Relaxed structures from a DFT study of CF3C(O)CC(CF3)O adsorbed on Al-terminated θ-CuAl2(001)

They can include metastable forms and reference structures, such as a clean host or a free molecule. Learned potentials proposed many of the starting structures, and made any amorphous part.

A slab (Al80C5Cu30F6O2), relaxed in rev-vdW-DF2 with the first 60 atoms held:
123
Lattice="13.5152 0 0 0 13.5152 0 0 0 25" pbc="T T F"
Al 2.275 0.068 6
Al 5.474 0.428 6
Al 13.447 2.275 6
Al 3.131 2.635 6
Al 7.681 2.771 6
Al 10.88 3.131 6
Al 5.338 4.978 6
Al 8.537 5.338 6
Al 13.087 5.474 6
Al 2.771 5.834 6
Al 10.744 7.681 6
Al 0.428 8.041 6
Al 4.978 8.177 6
Al 8.177 8.537 6
Al 2.635 10.384 6
Al 5.834 10.744 6
Al 10.384 10.88 6
Al 0.068 11.24 6
Al 8.041 13.087 6
Al 11.24 13.447 6
Cu 0 0 7.218
Cu 9.461 1.352 7.218
Cu 5.406 2.703 7.218
Cu 1.352 4.055 7.218
Cu 10.812 5.406 7.218
Cu 6.758 6.758 7.218
Cu 2.703 8.109 7.218
Cu 12.164 9.461 7.218
Cu 8.109 10.812 7.218
Cu 4.055 12.164 7.218
Al 3.987 0.924 8.435
Al 7.186 1.284 8.435
Al 11.736 1.419 8.435
Al 1.419 1.779 8.435
Al 9.393 3.627 8.435
Al 12.591 3.987 8.435
Al 3.627 4.122 8.435
Al 6.826 4.482 8.435
Al 1.284 6.33 8.435
Al 4.482 6.69 8.435
Al 9.033 6.826 8.435
Al 12.232 7.186 8.435
Al 6.69 9.033 8.435
Al 9.889 9.393 8.435
Al 0.924 9.529 8.435
Al 4.122 9.889 8.435
Al 12.096 11.736 8.435
Al 1.779 12.096 8.435
Al 6.33 12.232 8.435
Al 9.529 12.591 8.435
Cu 0 0 9.653
Cu 9.461 1.352 9.653
Cu 5.406 2.703 9.653
Cu 1.352 4.055 9.653
Cu 10.812 5.406 9.653
Cu 6.758 6.758 9.653
Cu 2.703 8.109 9.653
Cu 12.164 9.461 9.653
Cu 8.109 10.812 9.653
Cu 4.055 12.164 9.653
Al 10.922 3.121 10.746
Al 2.285 0.106 10.809
Al 5.486 0.424 10.805
Al 13.443 2.277 10.816
Al 3.148 2.652 10.838
Al 7.697 2.841 10.824
Al 13.094 5.504 10.812
Al 2.829 5.82 10.779
Al 10.727 7.674 10.806
Al 0.428 8.032 10.824
Al 8.206 8.507 10.785
Al 2.617 10.385 10.818
Al 5.822 10.692 10.778
Al 10.387 10.865 10.846
Al 0.075 11.231 10.815
Al 8.018 13.084 10.804
Al 11.224 13.418 10.804
Al 5.391 4.987 10.883
Al 8.529 5.376 10.928
Al 4.98 8.142 10.873
Cu 13.508 0.008 12.127
Cu 9.425 1.356 12.12
Cu 1.34 4.062 12.124
Cu 10.8 5.421 12.123
Cu 6.756 6.764 12.104
Cu 2.723 8.113 12.144
Cu 12.146 9.456 12.134
Cu 8.14 10.792 12.112
Cu 4.044 12.166 12.114
Cu 5.433 2.723 12.16
Al 7.125 1.135 13.043
Al 9.472 3.595 13.042
Al 3.622 4.283 13.039
Al 3.956 0.929 13.085
Al 11.726 1.469 13.069
Al 1.476 1.771 13.085
Al 12.566 3.954 13.078
Al 1.266 6.349 13.093
Al 12.269 7.175 13.109
Al 6.717 9.039 13.072
Al 9.824 9.164 13.052
Al 0.918 9.554 13.1
Al 4.223 9.892 13.069
Al 12.034 11.756 13.081
Al 1.751 12.038 13.066
Al 6.317 12.154 13.112
Al 9.552 12.582 13.092
Al 8.978 6.689 13.434
Al 4.458 6.811 13.388
Al 6.453 4.55 13.47
O 8.179 4.084 14.225
C 8.252 5.415 14.949
C 6.816 5.784 15.007
O 4.837 7.083 15.123
C 6.065 6.764 15.574
F 10.239 4.472 15.848
C 9.098 5.171 16.18
F 7.54 8.536 16.174
F 9.507 6.336 16.733
C 6.544 7.707 16.666
F 8.484 4.446 17.144
F 5.568 8.513 17.122
F 7.073 7.06 17.726

A slab (Al80C5Cu30F6O2), relaxed in rev-vdW-DF2 with the first 60 atoms held:
123
Lattice="13.5152 0 0 0 13.5152 0 0 0 25" pbc="T T F"
Al 2.275 0.068 6
Al 5.474 0.428 6
Al 13.447 2.275 6
Al 3.131 2.635 6
Al 7.681 2.771 6
Al 10.88 3.131 6
Al 5.338 4.978 6
Al 8.537 5.338 6
Al 13.087 5.474 6
Al 2.771 5.834 6
Al 10.744 7.681 6
Al 0.428 8.041 6
Al 4.978 8.177 6
Al 8.177 8.537 6
Al 2.635 10.384 6
Al 5.834 10.744 6
Al 10.384 10.88 6
Al 0.068 11.24 6
Al 8.041 13.087 6
Al 11.24 13.447 6
Cu 0 0 7.218
Cu 9.461 1.352 7.218
Cu 5.406 2.703 7.218
Cu 1.352 4.055 7.218
Cu 10.812 5.406 7.218
Cu 6.758 6.758 7.218
Cu 2.703 8.109 7.218
Cu 12.164 9.461 7.218
Cu 8.109 10.812 7.218
Cu 4.055 12.164 7.218
Al 3.987 0.924 8.435
Al 7.186 1.284 8.435
Al 11.736 1.419 8.435
Al 1.419 1.779 8.435
Al 9.393 3.627 8.435
Al 12.591 3.987 8.435
Al 3.627 4.122 8.435
Al 6.826 4.482 8.435
Al 1.284 6.33 8.435
Al 4.482 6.69 8.435
Al 9.033 6.826 8.435
Al 12.232 7.186 8.435
Al 6.69 9.033 8.435
Al 9.889 9.393 8.435
Al 0.924 9.529 8.435
Al 4.122 9.889 8.435
Al 12.096 11.736 8.435
Al 1.779 12.096 8.435
Al 6.33 12.232 8.435
Al 9.529 12.591 8.435
Cu 0 0 9.653
Cu 9.461 1.352 9.653
Cu 5.406 2.703 9.653
Cu 1.352 4.055 9.653
Cu 10.812 5.406 9.653
Cu 6.758 6.758 9.653
Cu 2.703 8.109 9.653
Cu 12.164 9.461 9.653
Cu 8.109 10.812 9.653
Cu 4.055 12.164 9.653
Al 2.296 0.07 10.824
Al 5.479 0.399 10.79
Al 13.429 2.296 10.822
Al 3.124 2.63 10.83
Al 10.889 3.139 10.818
Al 5.287 4.982 10.783
Al 8.52 5.3 10.764
Al 13.063 5.51 10.795
Al 0.413 8.035 10.791
Al 4.997 8.218 10.775
Al 10.406 10.893 10.759
Al 0.146 11.236 10.785
Al 8.006 13.079 10.774
Al 11.235 13.438 10.822
Al 7.662 2.742 10.88
Al 2.749 5.847 10.875
Al 10.735 7.702 10.855
Al 8.216 8.5 10.872
Al 2.698 10.377 10.865
Al 5.886 10.744 10.901
Cu 8.174 10.766 12.042
Cu 0.019 0.016 12.135
Cu 10.767 5.478 12.149
Cu 6.736 6.734 12.066
Cu 12.205 9.5 12.059
Cu 9.425 1.344 12.157
Cu 5.409 2.65 12.155
Cu 1.33 4.12 12.159
Cu 2.669 8.092 12.152
Cu 4.17 12.122 12.217
Al 3.913 0.907 13.09
Al 7.042 0.892 13.052
Al 11.746 1.499 13.084
Al 1.459 1.812 13.087
Al 9.327 3.641 13.075
Al 12.549 3.999 13.094
Al 3.668 4.207 13.081
Al 6.787 4.456 13.086
Al 0.891 6.475 13.064
Al 4.49 6.708 13.108
Al 0.925 9.572 13.1
Al 4.313 9.757 13.062
Al 12.095 11.766 13.057
Al 1.81 12.047 13.094
Al 9.558 12.577 13.062
Al 8.801 6.436 13.314
Al 6.822 8.871 13.275
Al 10.066 9.777 13.287
Al 11.848 7.402 13.38
Al 6.495 11.797 13.565
O 10.495 8.356 14.425
C 8.148 8.941 14.779
C 9.161 7.818 14.855
O 7.064 11.014 15.13
C 8.005 10.136 15.463
F 10.289 6.115 16.055
C 9.316 7.079 16.169
F 8.15 6.439 16.462
F 10.171 10.289 16.5
C 8.88 10.694 16.601
F 8.902 12.051 16.577
F 9.645 7.814 17.251
F 8.416 10.32 17.814

A slab (Al80C5Cu30F6O2), relaxed in rev-vdW-DF2 with the first 60 atoms held:
123
Lattice="13.5152 0 0 0 13.5152 0 0 0 25" pbc="T T F"
Al 2.275 0.068 6
Al 5.474 0.428 6
Al 13.447 2.275 6
Al 3.131 2.635 6
Al 7.681 2.771 6
Al 10.88 3.131 6
Al 5.338 4.978 6
Al 8.537 5.338 6
Al 13.087 5.474 6
Al 2.771 5.834 6
Al 10.744 7.681 6
Al 0.428 8.041 6
Al 4.978 8.177 6
Al 8.177 8.537 6
Al 2.635 10.384 6
Al 5.834 10.744 6
Al 10.384 10.88 6
Al 0.068 11.24 6
Al 8.041 13.087 6
Al 11.24 13.447 6
Cu 0 0 7.218
Cu 9.461 1.352 7.218
Cu 5.406 2.703 7.218
Cu 1.352 4.055 7.218
Cu 10.812 5.406 7.218
Cu 6.758 6.758 7.218
Cu 2.703 8.109 7.218
Cu 12.164 9.461 7.218
Cu 8.109 10.812 7.218
Cu 4.055 12.164 7.218
Al 3.987 0.924 8.435
Al 7.186 1.284 8.435
Al 11.736 1.419 8.435
Al 1.419 1.779 8.435
Al 9.393 3.627 8.435
Al 12.591 3.987 8.435
Al 3.627 4.122 8.435
Al 6.826 4.482 8.435
Al 1.284 6.33 8.435
Al 4.482 6.69 8.435
Al 9.033 6.826 8.435
Al 12.232 7.186 8.435
Al 6.69 9.033 8.435
Al 9.889 9.393 8.435
Al 0.924 9.529 8.435
Al 4.122 9.889 8.435
Al 12.096 11.736 8.435
Al 1.779 12.096 8.435
Al 6.33 12.232 8.435
Al 9.529 12.591 8.435
Cu 0 0 9.653
Cu 9.461 1.352 9.653
Cu 5.406 2.703 9.653
Cu 1.352 4.055 9.653
Cu 10.812 5.406 9.653
Cu 6.758 6.758 9.653
Cu 2.703 8.109 9.653
Cu 12.164 9.461 9.653
Cu 8.109 10.812 9.653
Cu 4.055 12.164 9.653
Al 7.999 13.098 10.745
Al 2.258 0.05 10.839
Al 5.478 0.426 10.816
Al 13.435 2.279 10.805
Al 3.121 2.597 10.809
Al 7.697 2.8 10.804
Al 10.903 3.135 10.804
Al 5.33 4.987 10.815
Al 8.534 5.354 10.846
Al 13.1 5.526 10.778
Al 2.789 5.833 10.819
Al 10.715 7.711 10.785
Al 4.978 8.186 10.824
Al 8.194 8.544 10.806
Al 2.577 10.398 10.779
Al 5.827 10.714 10.813
Al 11.224 13.377 10.824
Al 0.426 8.077 10.873
Al 10.392 10.843 10.928
Al 0.015 11.231 10.883
Cu 9.497 1.347 12.12
Cu 5.413 2.695 12.127
Cu 1.363 4.052 12.114
Cu 10.781 5.426 12.112
Cu 6.775 6.762 12.134
Cu 2.682 8.105 12.144
Cu 12.165 9.454 12.104
Cu 8.12 10.796 12.123
Cu 4.066 12.156 12.124
Cu 13.489 13.494 12.16
Al 11.797 1.567 13.043
Al 1.784 11.934 13.039
Al 9.445 12.625 13.042
Al 3.93 0.931 13.085
Al 7.196 1.235 13.069
Al 1.45 1.774 13.086
Al 9.368 3.637 13.092
Al 12.605 4.065 13.112
Al 3.655 4.18 13.066
Al 6.886 4.462 13.081
Al 1.182 6.326 13.068
Al 4.488 6.665 13.1
Al 9.097 7.053 13.052
Al 12.203 7.179 13.072
Al 6.652 9.043 13.109
Al 4.14 9.869 13.093
Al 6.355 12.265 13.077
Al 0.946 9.407 13.39
Al 9.942 9.528 13.434
Al 12.466 11.667 13.469
O 10.74 12.135 14.223
C 10.666 10.804 14.948
C 12.102 10.435 15.007
O 0.565 9.133 15.124
C 12.852 9.455 15.574
F 8.679 11.748 15.846
F 11.366 7.694 16.182
C 9.821 11.052 16.18
C 12.37 8.516 16.669
F 9.414 9.889 16.736
F 13.341 7.702 17.122
F 10.436 11.781 17.14
F 11.851 9.168 17.731

A slab (Al80C5Cu30F6O2), relaxed in rev-vdW-DF2 with the first 60 atoms held:
123
Lattice="13.5152 0 0 0 13.5152 0 0 0 25" pbc="T T F"
Al 2.275 0.068 6
Al 5.474 0.428 6
Al 13.447 2.275 6
Al 3.131 2.635 6
Al 7.681 2.771 6
Al 10.88 3.131 6
Al 5.338 4.978 6
Al 8.537 5.338 6
Al 13.087 5.474 6
Al 2.771 5.834 6
Al 10.744 7.681 6
Al 0.428 8.041 6
Al 4.978 8.177 6
Al 8.177 8.537 6
Al 2.635 10.384 6
Al 5.834 10.744 6
Al 10.384 10.88 6
Al 0.068 11.24 6
Al 8.041 13.087 6
Al 11.24 13.447 6
Cu 0 0 7.218
Cu 9.461 1.352 7.218
Cu 5.406 2.703 7.218
Cu 1.352 4.055 7.218
Cu 10.812 5.406 7.218
Cu 6.758 6.758 7.218
Cu 2.703 8.109 7.218
Cu 12.164 9.461 7.218
Cu 8.109 10.812 7.218
Cu 4.055 12.164 7.218
Al 3.987 0.924 8.435
Al 7.186 1.284 8.435
Al 11.736 1.419 8.435
Al 1.419 1.779 8.435
Al 9.393 3.627 8.435
Al 12.591 3.987 8.435
Al 3.627 4.122 8.435
Al 6.826 4.482 8.435
Al 1.284 6.33 8.435
Al 4.482 6.69 8.435
Al 9.033 6.826 8.435
Al 12.232 7.186 8.435
Al 6.69 9.033 8.435
Al 9.889 9.393 8.435
Al 0.924 9.529 8.435
Al 4.122 9.889 8.435
Al 12.096 11.736 8.435
Al 1.779 12.096 8.435
Al 6.33 12.232 8.435
Al 9.529 12.591 8.435
Cu 0 0 9.653
Cu 9.461 1.352 9.653
Cu 5.406 2.703 9.653
Cu 1.352 4.055 9.653
Cu 10.812 5.406 9.653
Cu 6.758 6.758 9.653
Cu 2.703 8.109 9.653
Cu 12.164 9.461 9.653
Cu 8.109 10.812 9.653
Cu 4.055 12.164 9.653
Al 2.286 0.086 10.814
Al 5.508 0.424 10.808
Al 13.448 2.279 10.826
Al 3.133 2.62 10.815
Al 10.919 3.118 10.762
Al 5.3 4.991 10.763
Al 13.086 5.489 10.815
Al 2.77 5.83 10.826
Al 10.711 7.686 10.808
Al 0.417 8.023 10.814
Al 4.992 8.197 10.816
Al 8.198 8.531 10.794
Al 2.621 10.387 10.816
Al 5.833 10.734 10.811
Al 10.386 10.891 10.81
Al 0.082 11.237 10.816
Al 8.02 13.094 10.793
Al 11.227 13.428 10.816
Al 7.687 2.78 10.888
Al 8.533 5.329 10.888
Cu 13.513 0.002 12.134
Cu 9.45 1.341 12.117
Cu 5.443 2.694 12.123
Cu 1.351 4.054 12.144
Cu 10.776 5.417 12.121
Cu 6.768 6.768 12.117
Cu 2.705 8.107 12.133
Cu 12.161 9.47 12.117
Cu 8.109 10.813 12.093
Cu 4.058 12.155 12.117
Al 3.984 0.922 13.089
Al 11.744 1.473 13.08
Al 1.498 1.755 13.085
Al 9.44 3.578 13.069
Al 12.553 3.967 13.09
Al 3.665 4.144 13.089
Al 6.786 4.53 13.068
Al 1.204 6.355 13.085
Al 4.475 6.638 13.08
Al 12.234 7.187 13.089
Al 6.713 9.037 13.11
Al 9.862 9.344 13.056
Al 0.93 9.572 13.081
Al 4.216 9.859 13.071
Al 12.002 11.766 13.071
Al 1.773 12.053 13.081
Al 6.357 12.285 13.056
Al 9.504 12.588 13.111
Al 7.214 1.227 13.241
Al 9.006 6.886 13.238
C 8.115 4.056 14.714
O 7.181 1.848 14.956
O 9.044 6.266 14.953
C 7.394 3.045 15.402
C 8.838 5.068 15.399
F 5.245 3.188 16.378
F 10.995 4.929 16.355
C 6.574 3.328 16.662
C 9.669 4.787 16.651
F 9.503 3.534 17.128
F 6.747 4.581 17.137
F 9.394 5.658 17.644
F 6.858 2.456 17.652
